Relaxed structures: P6/mmm LaZn5(10-10) on Pm-3m NiAl(110)

4 cells of LaZn5(10-10) on 8 of NiAl(110), with [0001] along [2-21]; the film is strained by +3.7% and −1.6% in the plane and −0.8% along its normal. The learned potential PET-MAD placed the film on the substrate, for up to three pairs of terminations. DFT then relaxed up to 6 Å on each side of the interface, with the rest of the substrate held and the rest of the film rigid, and the same atoms of each slab alone.

The interface (48 Al, 12 La, 48 Ni and 60 Zn atoms), relaxed in r2SCAN+rVV10:
168
Lattice="2.8572 8.0815 0 -11.429 0 0 0 0 38.4" pbc="T T F"
Al -10.001 0.004 7.153
Al -7.144 0.004 7.153
Al -4.286 0.004 7.153
Al -1.429 0.004 7.153
Al -7.144 4.044 7.153
Al -4.286 4.044 7.153
Al -1.429 4.044 7.153
Al 1.428 4.044 7.153
Ni -8.572 2.023 7.29
Ni -5.715 2.023 7.29
Ni -2.857 2.023 7.29
Ni 0 2.023 7.29
Ni -8.572 6.063 7.29
Ni -5.714 6.063 7.29
Ni -2.857 6.063 7.29
Ni 0 6.063 7.29
Al -10.001 2.02 9.213
Al -7.144 2.02 9.213
Al -4.287 2.02 9.213
Al -1.429 2.02 9.213
Al -7.144 6.061 9.213
Al -4.287 6.061 9.213
Al -1.429 6.061 9.213
Al 1.428 6.061 9.213
Ni -8.573 0 9.267
Ni -5.715 0 9.267
Ni -2.858 0 9.267
Ni -0.001 0 9.267
Ni -8.573 4.04 9.267
Ni -5.715 4.04 9.267
Ni -2.858 4.04 9.267
Ni -0.001 4.04 9.267
Al -10.001 0 11.245
Al -7.144 0 11.245
Al -4.286 0 11.245
Al -1.429 0 11.245
Ni -8.572 2.02 11.236
Ni -5.714 2.02 11.236
Ni -2.857 2.02 11.236
Ni 0 2.02 11.236
Al -7.144 4.041 11.245
Al -4.286 4.041 11.245
Al -1.429 4.041 11.245
Al 1.428 4.041 11.245
Ni -8.572 6.061 11.236
Ni -5.714 6.061 11.236
Ni -2.857 6.061 11.236
Ni 0 6.061 11.236
Ni -8.574 0 13.249
Ni 0 0.01 13.25
Ni -2.857 8.079 13.25
Ni -2.856 0.001 13.257
Al -9.989 2.024 13.281
Al -7.143 2.022 13.274
Al -4.287 2.026 13.276
Al -1.438 2.03 13.263
Ni -8.565 4.048 13.272
Ni -5.724 4.037 13.27
Ni 0.017 4.034 13.271
Ni -2.873 4.053 13.268
Al -7.147 6.063 13.273
Al -4.298 6.062 13.278
Al -1.418 6.057 13.262
Al 1.431 6.06 13.278
Al -9.982 0.007 15.275
Al -7.164 0.004 15.273
Al -4.281 0.01 15.268
Ni -8.521 2.035 15.333
Ni -5.727 2.028 15.316
Ni -2.855 2.039 15.316
Ni -0.027 2.016 15.285
Al -9.982 4.035 15.298
Al -7.145 4.045 15.327
Al -1.433 4.045 15.269
Al -4.301 4.055 15.289
Ni 0 6.048 15.318
Ni -8.558 6.062 15.322
Ni -5.77 6.056 15.325
Ni -2.832 6.077 15.281
Al 1.425 8.078 15.269
Ni -11.414 0.024 17.195
Ni -2.856 0.001 17.209
Al -9.99 1.977 17.233
Ni -2.849 4.045 17.231
Ni -0.027 4.046 17.219
Al -4.3 6.12 17.22
Ni -2.873 8.066 17.194
Ni -8.575 0.009 17.333
Al -4.298 2.08 17.311
Ni -8.555 3.995 17.335
Ni -5.716 4.096 17.314
Al 1.441 6.004 17.32
Al -1.441 2.017 17.415
Al -1.421 6.075 17.414
Al -7.102 2.004 17.454
Al -7.175 6.086 17.461
Zn -4.452 0.375 19.153
Zn 1.587 7.728 19.157
Zn 1.153 3.376 19.26
Zn -4.043 4.755 19.267
Zn -10.028 0.264 19.443
Zn -1.438 4.054 19.383
Zn -4.283 7.807 19.446
Zn -5.962 3.279 19.726
Zn -8.381 4.879 19.735
Zn -3.343 2.437 20.006
Zn 0.452 5.688 20.022
Zn -0.671 1.727 20.196
Zn -8.127 2.064 20.163
Zn -2.2 6.384 20.196
Zn -6.206 6.045 20.255
Zn -2.866 0.026 21.012
Zn -8.588 0.036 21.931
La -5.5 1.097 22.122
Zn -7.156 4.064 22.075
La -8.819 7.038 22.141
La 1.072 3.15 22.24
La -3.936 4.97 22.246
Zn -2.117 2.127 22.278
Zn -0.759 6.007 22.286
Zn -2.875 0.03 23.694
Zn -7.906 2.039 23.722
Zn -6.393 6.09 23.716
Zn -1.433 4.061 23.775
Zn -9.831 0.528 24.513
Zn -0.902 1.54 24.514
Zn -3.402 2.549 24.513
Zn -5.903 3.561 24.514
Zn -8.402 4.569 24.513
Zn 0.526 5.581 24.514
Zn -1.974 6.589 24.513
Zn -4.474 7.601 24.514
Zn -5.368 1.037 25.291
Zn 1.061 3.057 25.291
Zn -3.939 5.077 25.291
Zn 2.489 7.098 25.291
La -2.87 0.026 26.801
Zn 0.348 1.034 26.786
La -7.87 2.046 26.801
Zn -4.652 3.054 26.786
La -1.441 4.067 26.801
Zn 1.777 5.074 26.786
La -6.441 6.087 26.801
Zn -3.223 7.095 26.786
Zn -5.369 1.036 28.308
Zn 1.06 3.057 28.308
Zn -3.94 5.077 28.308
Zn 2.489 7.098 28.308
Zn -9.868 0.546 29.095
Zn -0.873 1.525 29.09
Zn -3.439 2.567 29.095
Zn -5.873 3.545 29.09
Zn -8.439 4.587 29.095
Zn 0.556 5.566 29.09
Zn -2.01 6.608 29.095
Zn -4.445 7.586 29.09
Zn -2.863 0.024 29.877
Zn -7.863 2.044 29.877
Zn -1.434 4.064 29.877
Zn -6.435 6.085 29.877
Zn -8.588 0.027 31.29
Zn -2.159 2.047 31.29
Zn -7.159 4.068 31.29
Zn -0.731 6.088 31.29
La -5.364 1.032 31.384
La 1.064 3.053 31.384
La -3.936 5.073 31.384
La 2.493 7.093 31.384

The strained slab of P6/mmm LaZn5(10-10) alone (12 La and 60 Zn atoms), relaxed in r2SCAN+rVV10:
72
Lattice="2.8572 8.0815 0 -11.429 0 0 0 0 25.6" pbc="T T F"
Zn -5.364 1.038 6.688
Zn 1.065 3.059 6.688
Zn -3.936 5.079 6.688
Zn 2.494 7.099 6.688
Zn -7.864 2.048 7.215
Zn -6.435 6.089 7.226
Zn -2.863 0.028 7.253
Zn -1.435 4.069 7.252
Zn -9.83 0.52 7.392
Zn -0.892 1.555 7.393
Zn -3.406 2.542 7.393
Zn -5.897 3.576 7.392
Zn -8.402 4.56 7.392
Zn 0.536 5.595 7.393
Zn -1.977 6.582 7.393
Zn -4.468 7.618 7.392
Zn -8.577 0.029 9.64
Zn -2.148 2.05 9.638
Zn -7.148 4.07 9.64
Zn -0.719 6.09 9.638
La -5.364 1.04 9.659
La 1.068 3.058 9.659
La -3.936 5.08 9.659
La 2.497 7.099 9.659
Zn -2.862 0.029 11.183
Zn -7.862 2.049 11.185
Zn -1.433 4.07 11.183
Zn -6.433 6.09 11.185
Zn -9.826 0.533 11.976
Zn -0.897 1.545 11.977
Zn -3.397 2.554 11.976
Zn -5.898 3.566 11.977
Zn -8.397 4.574 11.976
Zn 0.531 5.586 11.977
Zn -1.969 6.594 11.976
Zn -4.469 7.606 11.977
Zn -5.363 1.042 12.754
Zn 1.066 3.062 12.754
Zn -3.934 5.082 12.754
Zn 2.494 7.103 12.754
Zn 0.353 1.038 14.25
Zn -4.647 3.059 14.25
Zn 1.782 5.079 14.25
Zn -3.218 7.1 14.25
La -2.865 0.031 14.264
La -7.865 2.051 14.264
La -1.436 4.072 14.264
La -6.436 6.092 14.264
Zn -5.364 1.041 15.771
Zn 1.065 3.062 15.771
Zn -3.935 5.082 15.771
Zn 2.494 7.103 15.771
Zn -9.863 0.551 16.558
Zn -0.868 1.53 16.553
Zn -3.434 2.572 16.558
Zn -5.868 3.55 16.553
Zn -8.434 4.592 16.558
Zn 0.561 5.571 16.553
Zn -2.005 6.613 16.558
Zn -4.44 7.591 16.553
Zn -2.858 0.029 17.34
Zn -7.858 2.049 17.34
Zn -1.429 4.069 17.34
Zn -6.43 6.09 17.34
Zn -8.583 0.032 18.753
La -5.359 1.037 18.848
Zn -2.154 2.052 18.753
La 1.069 3.058 18.848
Zn -7.154 4.073 18.753
La -3.931 5.078 18.848
Zn -0.726 6.093 18.753
La 2.498 7.098 18.848

The interface (48 Al, 12 La, 48 Ni and 60 Zn atoms), relaxed in r2SCAN+rVV10:
168
Lattice="2.8572 8.0815 0 -11.429 0 0 0 0 38.4" pbc="T T F"
Al -10.001 0.004 6.846
Al -7.144 0.004 6.846
Al -4.286 0.004 6.846
Al -1.429 0.004 6.846
Al -7.144 4.044 6.846
Al -4.286 4.044 6.846
Al -1.429 4.044 6.846
Al 1.428 4.044 6.846
Ni -8.572 2.023 6.984
Ni -5.715 2.023 6.984
Ni -2.857 2.023 6.984
Ni 0 2.023 6.984
Ni -8.572 6.063 6.984
Ni -5.714 6.063 6.984
Ni -2.857 6.063 6.984
Ni 0 6.063 6.984
Al -10.001 2.02 8.907
Al -7.144 2.02 8.907
Al -4.287 2.02 8.907
Al -1.429 2.02 8.907
Al -7.144 6.061 8.907
Al -4.287 6.061 8.907
Al -1.429 6.061 8.907
Al 1.428 6.061 8.907
Ni -8.573 0 8.961
Ni -5.715 0 8.961
Ni -2.858 0 8.961
Ni -0.001 0 8.961
Ni -8.573 4.04 8.961
Ni -5.715 4.04 8.961
Ni -2.858 4.04 8.961
Ni -0.001 4.04 8.961
Al -10.001 0 10.938
Al -7.144 0 10.938
Al -4.286 0 10.938
Al -1.429 0 10.938
Ni -8.572 2.02 10.93
Ni -5.714 2.02 10.93
Ni -2.857 2.02 10.93
Ni 0 2.02 10.93
Al -7.144 4.041 10.938
Al -4.286 4.041 10.938
Al -1.429 4.041 10.938
Al 1.428 4.041 10.938
Ni -8.572 6.061 10.93
Ni -5.714 6.061 10.93
Ni -2.857 6.061 10.93
Ni 0 6.061 10.93
Ni -0.016 0.006 12.943
Al -9.991 2.016 12.941
Al -4.3 2.029 12.941
Ni -2.853 4.041 12.946
Ni -5.699 0.001 12.959
Ni -2.866 0.001 12.957
Al -7.138 2.023 12.962
Al -1.432 2.023 12.962
Ni -8.582 4.035 12.97
Ni 0.01 4.039 12.957
Ni -5.723 4.06 12.977
Al -7.158 6.064 12.963
Al -4.282 6.064 12.956
Al -1.427 6.06 12.965
Al 1.431 6.06 12.963
Ni -5.709 8.073 12.977
Ni -2.918 2.034 14.932
Ni 0.047 2.017 14.934
Al -7.08 0.009 14.985
Al -4.284 0.017 15.037
Ni -8.582 2.001 14.968
Ni -5.689 2.051 14.984
Al -7.188 4.047 14.996
Al 1.422 4.029 15.042
Al -4.252 4.069 14.999
Al -1.417 4.052 14.994
Ni -8.595 6.061 15.008
Ni -5.72 6.074 14.971
Ni -2.859 6.064 14.977
Ni 0.013 6.06 14.963
Al -7.194 8.066 14.985
Al 1.408 8.076 15.001
Ni -8.543 0.005 16.818
Al -1.43 2.035 16.76
Ni -5.751 4.074 16.865
Al -1.457 6.055 16.919
Al -7.128 2.013 16.985
Al 1.451 6.059 17.024
Ni -5.674 0.025 17.097
Ni -2.883 0.011 17.087
Ni -0.065 0.018 17.059
Al -10.016 1.964 17.09
Al -4.272 2.091 17.118
Ni -8.582 3.999 17.064
Ni 0.023 4.038 17.109
Ni -2.822 4.057 17.081
Al -7.149 6.113 17.065
Al -4.3 6.063 17.072
Zn -9.916 3.442 19.255
Zn -4.847 0.862 19.38
Zn -3.352 5.018 19.385
Zn -8.441 7.079 19.363
La -8.17 0.055 19.508
La -6.524 4.045 19.539
La -1.627 2.06 19.633
La -0.238 6.143 19.706
Zn -10.568 1.089 21.071
Zn -4.126 2.998 21.084
Zn -9.084 5.108 21.064
Zn -2.797 7.124 21.064
Zn -3.606 0.515 21.808
Zn -6.129 1.554 21.775
Zn -8.611 2.589 21.755
Zn 0.338 3.606 21.764
Zn -2.187 4.595 21.816
Zn -4.673 5.566 21.778
Zn -7.167 6.617 21.779
Zn 1.771 7.612 21.815
Zn -8.058 0.035 22.596
Zn -6.653 4.084 22.618
Zn -1.64 2.065 22.667
Zn -0.2 6.101 22.723
La -10.552 1.046 24.143
Zn -2.353 0.053 24.187
Zn -7.355 2.057 24.169
La -4.155 3.083 24.153
Zn -0.925 4.076 24.181
La -9.126 5.09 24.164
Zn -5.924 6.106 24.165
La -2.718 7.107 24.157
Zn -8.066 0.043 25.72
Zn -1.638 2.063 25.72
Zn -6.638 4.083 25.72
Zn -0.209 6.104 25.72
Zn -3.601 0.544 26.497
Zn -6.102 1.556 26.497
Zn -8.602 2.564 26.497
Zn 0.327 3.576 26.497
Zn -2.173 4.585 26.497
Zn -4.673 5.597 26.497
Zn -7.173 6.605 26.497
Zn 1.756 7.617 26.497
Zn -10.568 1.053 27.236
Zn -4.139 3.073 27.236
Zn -9.139 5.093 27.236
Zn -2.711 7.114 27.236
La -8.068 0.042 28.764
Zn -4.856 1.051 28.782
La -1.639 2.062 28.764
Zn -9.856 3.071 28.782
La -6.639 4.082 28.764
Zn -3.427 5.091 28.782
La -0.21 6.103 28.764
Zn -8.427 7.112 28.782
Zn -10.572 1.047 30.647
Zn -4.143 3.068 30.647
Zn -9.143 5.088 30.647
Zn -2.714 7.108 30.647
Zn -3.545 0.516 30.94
Zn -6.171 1.579 30.94
Zn -8.545 2.536 30.94
Zn 0.258 3.6 30.94
Zn -2.116 4.556 30.94
Zn -4.742 5.62 30.94
Zn -7.117 6.577 30.94
Zn 1.686 7.641 30.94
Zn -8.074 0.037 31.716
Zn -1.645 2.058 31.716
Zn -6.646 4.078 31.716
Zn -0.217 6.098 31.716

The strained slab of P6/mmm LaZn5(10-10) alone (12 La and 60 Zn atoms), relaxed in r2SCAN+rVV10:
72
Lattice="2.8572 8.0815 0 -11.429 0 0 0 0 25.6" pbc="T T F"
La -8.068 0.042 6.732
Zn -4.855 1.053 6.744
La -1.639 2.062 6.732
Zn -9.85 3.071 6.746
La -6.639 4.082 6.731
Zn -3.428 5.094 6.744
La -0.21 6.102 6.732
Zn -8.423 7.112 6.746
Zn -10.569 1.052 8.166
Zn -4.139 3.072 8.168
Zn -9.139 5.092 8.166
Zn -2.71 7.113 8.167
Zn -3.572 0.533 8.964
Zn -6.133 1.571 8.967
Zn -8.572 2.552 8.964
Zn 0.294 3.592 8.963
Zn -2.144 4.574 8.965
Zn -4.705 5.612 8.966
Zn -7.143 6.593 8.964
Zn 1.723 7.633 8.963
Zn -8.067 0.042 9.806
Zn -1.639 2.062 9.805
Zn -6.638 4.082 9.805
Zn -0.21 6.103 9.806
Zn -2.352 0.042 11.306
La -10.568 1.052 11.269
Zn -7.353 2.063 11.306
La -4.139 3.071 11.271
Zn -0.924 4.083 11.306
La -9.139 5.092 11.269
Zn -5.925 6.104 11.306
La -2.71 7.112 11.271
Zn -8.067 0.043 12.851
Zn -1.638 2.064 12.851
Zn -6.638 4.084 12.851
Zn -0.21 6.104 12.851
Zn -3.602 0.545 13.628
Zn -6.102 1.557 13.628
Zn -8.602 2.565 13.628
Zn 0.326 3.577 13.628
Zn -2.174 4.585 13.628
Zn -4.674 5.597 13.628
Zn -7.174 6.606 13.628
Zn 1.755 7.618 13.628
Zn -10.569 1.053 14.367
Zn -4.14 3.074 14.367
Zn -9.14 5.094 14.367
Zn -2.711 7.114 14.367
La -8.068 0.042 15.895
Zn -4.856 1.051 15.913
La -1.64 2.063 15.895
Zn -9.857 3.072 15.913
La -6.64 4.083 15.895
Zn -3.428 5.092 15.913
La -0.211 6.103 15.895
Zn -8.428 7.112 15.913
Zn -10.572 1.048 17.779
Zn -4.144 3.068 17.779
Zn -9.144 5.088 17.779
Zn -2.715 7.109 17.779
Zn -3.546 0.516 18.071
Zn -6.172 1.58 18.072
Zn -8.546 2.537 18.071
Zn 0.257 3.6 18.072
Zn -2.117 4.557 18.071
Zn -4.743 5.621 18.072
Zn -7.117 6.577 18.071
Zn 1.686 7.641 18.072
Zn -8.075 0.038 18.848
Zn -1.646 2.058 18.848
Zn -6.646 4.079 18.848
Zn -0.217 6.099 18.848

The interface (48 Al, 12 La, 48 Ni and 60 Zn atoms), relaxed in r2SCAN+rVV10:
168
Lattice="2.8572 8.0815 0 -11.429 0 0 0 0 38.4" pbc="T T F"
Al -10.001 0.004 7.006
Al -7.144 0.004 7.006
Al -4.286 0.004 7.006
Al -1.429 0.004 7.006
Al -7.144 4.044 7.006
Al -4.286 4.044 7.006
Al -1.429 4.044 7.006
Al 1.428 4.044 7.006
Ni -8.572 2.023 7.144
Ni -5.715 2.023 7.144
Ni -2.857 2.023 7.144
Ni 0 2.023 7.144
Ni -8.572 6.063 7.144
Ni -5.714 6.063 7.144
Ni -2.857 6.063 7.144
Ni 0 6.063 7.144
Ni -8.573 0 9.121
Ni -5.715 0 9.121
Ni -2.858 0 9.121
Ni -0.001 0 9.121
Al -10.001 2.02 9.066
Al -7.144 2.02 9.066
Al -4.287 2.02 9.066
Al -1.429 2.02 9.066
Ni -8.573 4.04 9.121
Ni -5.715 4.04 9.121
Ni -2.858 4.04 9.121
Ni -0.001 4.04 9.121
Al -7.144 6.061 9.066
Al -4.287 6.061 9.066
Al -1.429 6.061 9.066
Al 1.428 6.061 9.066
Al -10.001 0 11.098
Al -7.144 0 11.098
Al -4.286 0 11.098
Al -1.429 0 11.098
Ni -8.572 2.02 11.089
Ni -5.714 2.02 11.089
Ni -2.857 2.02 11.089
Ni 0 2.02 11.089
Al -7.144 4.041 11.098
Al -4.286 4.041 11.098
Al -1.429 4.041 11.098
Al 1.428 4.041 11.098
Ni -8.572 6.061 11.089
Ni -5.714 6.061 11.089
Ni -2.857 6.061 11.089
Ni 0 6.061 11.089
Ni -11.423 0.003 13.097
Ni -8.578 0.005 13.117
Ni -5.711 0.007 13.117
Al -10.006 2.023 13.121
Al -7.151 2.019 13.128
Al -4.276 2.023 13.134
Al -1.438 2.023 13.128
Ni -8.563 4.046 13.101
Ni -5.703 4.039 13.121
Ni -2.864 4.034 13.132
Ni -0.018 4.043 13.116
Al -7.146 6.058 13.126
Al -4.282 6.063 13.132
Al -1.436 6.061 13.129
Al 1.437 6.058 13.114
Ni -0.01 8.07 13.097
Al -7.157 0 15.134
Al -1.427 0.002 15.076
Ni -5.71 2.033 15.139
Al -7.136 4.023 15.125
Al 1.416 4.034 15.089
Ni -5.726 6.038 15.147
Ni 0.024 6.067 15.136
Al -7.149 8.063 15.143
Al -4.288 0.018 15.159
Ni -8.62 1.995 15.173
Ni -2.845 2.046 15.204
Ni -0.014 2.023 15.162
Al -4.276 4.05 15.181
Al -1.436 4.053 15.16
Ni -8.579 6.04 15.186
Ni -2.841 6.086 15.182
Ni -0.083 0.004 17.039
Ni -8.618 4.047 17.001
Ni -5.79 0.01 17.128
Ni -2.743 0.01 17.051
Al -7.188 2.008 17.141
Ni -5.748 4.019 17.139
Ni 0.052 4.046 17.08
Ni -5.729 8.049 17.131
Al -4.308 2.068 17.2
Ni -2.816 4.032 17.206
Al -7.143 5.99 17.22
Al -4.3 6.055 17.15
Al -1.321 6.108 17.168
Al -10.069 1.976 17.269
Al -1.419 2.052 17.283
Al 1.452 6.053 17.297
Zn -4.212 0.25 18.901
Zn -7.321 7.79 18.958
Zn -8.737 3.265 19.133
Zn -2.679 5.33 19.144
Zn -3.112 2.861 19.727
La -0.048 4.177 20.001
La -1.475 0.127 20.106
Zn -8.325 5.498 20.112
La -6.296 2.07 20.259
La -5.145 6.289 20.314
Zn -9.581 1.363 20.502
Zn -1.919 7.041 20.712
Zn -3.877 1.091 21.775
Zn -8.916 3.35 21.788
Zn -2.585 4.985 21.794
Zn -7.593 7.361 21.798
Zn -1.991 2.628 22.435
Zn -4.548 3.667 22.506
Zn -6.954 4.717 22.504
Zn 1.922 5.755 22.517
Zn -8.39 0.681 22.617
Zn 0.472 1.752 22.6
Zn -0.527 6.656 22.683
Zn -3.142 7.769 22.687
Zn -0.052 4.187 23.246
Zn -1.462 0.18 23.286
Zn -6.477 2.227 23.377
Zn -5.049 6.192 23.398
Zn -7.184 0.168 24.89
La -3.972 1.177 24.892
Zn -0.755 2.188 24.89
La -8.972 3.197 24.892
Zn -5.755 4.209 24.89
La -2.543 5.218 24.892
Zn 0.673 6.229 24.89
La -7.543 7.238 24.892
Zn -1.469 0.17 26.437
Zn -6.47 2.19 26.437
Zn -0.041 4.211 26.437
Zn -5.041 6.231 26.437
Zn -8.426 0.667 27.172
Zn 0.484 1.69 27.166
Zn -1.997 2.688 27.172
Zn -4.516 3.71 27.166
Zn -6.997 4.708 27.172
Zn 1.913 5.731 27.166
Zn -0.568 6.728 27.172
Zn -3.087 7.751 27.166
Zn -3.974 1.182 27.949
Zn -8.974 3.202 27.949
Zn -2.545 5.222 27.949
Zn -7.546 7.243 27.949
Zn -9.692 1.182 29.383
Zn -3.263 3.202 29.383
Zn -8.264 5.223 29.383
Zn -1.835 7.243 29.383
La -1.473 0.173 29.564
La -6.473 2.194 29.564
La -0.045 4.214 29.564
La -5.045 6.234 29.564
Zn -3.976 1.18 31.213
Zn -8.976 3.2 31.213
Zn -2.547 5.221 31.213
Zn -7.547 7.241 31.213
Zn -8.375 0.667 31.539
Zn 0.419 1.696 31.544
Zn -1.946 2.687 31.539
Zn -4.581 3.717 31.544
Zn -6.946 4.707 31.539
Zn 1.848 5.737 31.544
Zn -0.518 6.728 31.539
Zn -3.152 7.758 31.544

The strained slab of P6/mmm LaZn5(10-10) alone (12 La and 60 Zn atoms), relaxed in r2SCAN+rVV10:
72
Lattice="2.8572 8.0815 0 -11.429 0 0 0 0 25.92" pbc="T T F"
Zn -3.987 1.17 6.549
Zn -7.563 7.224 6.548
Zn -8.991 3.183 6.55
Zn -2.56 5.21 6.55
La -1.483 0.172 8.023
Zn -9.697 1.167 7.972
La -6.482 2.191 8.024
Zn -3.267 3.192 7.972
La -0.054 4.212 8.024
Zn -8.27 5.208 7.971
La -5.055 6.234 8.024
Zn -1.84 7.234 7.971
Zn -3.984 1.176 9.541
Zn -8.985 3.194 9.541
Zn -2.556 5.217 9.541
Zn -7.557 7.235 9.541
Zn -8.421 0.661 10.256
Zn 0.454 1.693 10.254
Zn -1.992 2.682 10.257
Zn -4.546 3.714 10.255
Zn -6.992 4.702 10.255
Zn 1.883 5.733 10.255
Zn -0.563 6.722 10.255
Zn -3.117 7.755 10.254
Zn -1.483 0.167 11.095
Zn -6.483 2.188 11.095
Zn -0.054 4.208 11.096
Zn -5.054 6.228 11.095
Zn -7.196 0.167 12.625
La -3.984 1.176 12.626
Zn -0.767 2.188 12.625
La -8.984 3.197 12.626
Zn -5.767 4.208 12.625
La -2.555 5.217 12.626
Zn 0.662 6.228 12.625
La -7.555 7.237 12.626
Zn -1.481 0.169 14.172
Zn -6.482 2.19 14.172
Zn -0.053 4.21 14.172
Zn -5.053 6.23 14.172
Zn -8.438 0.667 14.907
Zn 0.472 1.689 14.901
Zn -2.009 2.687 14.907
Zn -4.528 3.71 14.901
Zn -7.009 4.707 14.907
Zn 1.901 5.73 14.901
Zn -0.58 6.728 14.907
Zn -3.099 7.75 14.901
Zn -3.986 1.181 15.684
Zn -8.986 3.201 15.684
Zn -2.557 5.222 15.684
Zn -7.557 7.242 15.684
Zn -9.704 1.181 17.118
Zn -3.275 3.202 17.118
Zn -8.275 5.222 17.118
Zn -1.847 7.242 17.118
La -1.485 0.173 17.299
La -6.485 2.193 17.299
La -0.057 4.213 17.299
La -5.057 6.234 17.299
Zn -3.988 1.179 18.947
Zn -8.988 3.2 18.947
Zn -2.559 5.22 18.947
Zn -7.559 7.241 18.947
Zn -8.387 0.666 19.273
Zn 0.407 1.696 19.278
Zn -1.958 2.687 19.273
Zn -4.593 3.716 19.278
Zn -6.958 4.707 19.273
Zn 1.836 5.737 19.278
Zn -0.529 6.727 19.273
Zn -3.164 7.757 19.278
